Relaxed surfaces of TiGeO4 (I-4m2)

Miller indices refer to the conventional cell with roughly a = 3.7 Å, c = 9.2 Å. A slab's termination, or an adsorbate's site, needn't be the most stable one. Unless it was free, the lattice is the bulk crystal's, which may come from another functional.

A (101) slab (5 Ge, 20 O and 5 Ti atoms), relaxed in r2SCAN with the first 14 atoms held:
30
Lattice="3.7017 0 0 -1.8508 5.1495 0 0 0 30.78" pbc="T T F"
O 0 2.972 11.712
O 1.851 4.362 12.248
Ge 0 4.731 12.39
O 1.851 1.34 13.067
O 0 4.434 14.259
Ti 1.851 1.158 14.98
O 0 1.641 15.166
O 1.851 3.032 15.702
Ge 0 3.4 15.844
O 1.851 0.01 16.521
O 0 3.103 17.713
Ti 0 4.977 18.435
O 0 0.311 18.621
O 1.851 1.701 19.156
O 1.851 1.891 7.45
O 0 4.18 7.938
Ti 1.851 3.571 8.114
O 0 0.407 8.744
Ge 1.851 0.698 8.823
O 1.851 2.911 9.734
O 1.851 0.641 10.716
Ti 1.851 2.496 11.525
Ge 0 2.093 19.261
O 0 3.815 20.017
O 0 1.69 21.082
Ti 0 3.495 22.026
O 1.851 4.065 22.155
Ge 0 0.71 22.569
O 1.851 0.255 22.776
O 0 2.289 23.407

A (112) slab (5 Ge, 20 O and 5 Ti atoms), relaxed in r2SCAN:
30
Lattice="5.2349 0 0 0 5.472 0 0 0 25.8154" pbc="T T F"
O 4.199 4.184 7.191
O 5.004 1.424 7.366
Ge 4.309 0.098 8.228
Ti 5.057 2.977 8.314
O 0.43 4.848 9.156
O 2.995 0.259 9.371
O 3.763 2.684 9.422
O 1.147 2.661 9.768
Ti 2.621 1.702 10.499
Ge 1.124 4.278 10.73
O 1.327 0.482 11.49
O 2.459 3.451 11.613
O 5.022 4.165 11.917
O 3.902 1.545 11.977
Ti 5.202 0.464 12.908
Ge 3.762 3.2 12.908
O 3.902 4.855 13.839
O 5.022 2.235 13.898
O 2.459 2.949 14.202
O 1.327 0.445 14.325
Ge 1.124 2.122 15.086
Ti 2.621 4.698 15.317
O 1.147 3.739 16.048
O 2.995 0.668 16.444
O 3.763 3.716 16.394
O 0.43 1.551 16.66
Ti 5.057 3.423 17.501
Ge 4.309 0.83 17.587
O 5.004 4.976 18.449
O 4.199 2.216 18.624
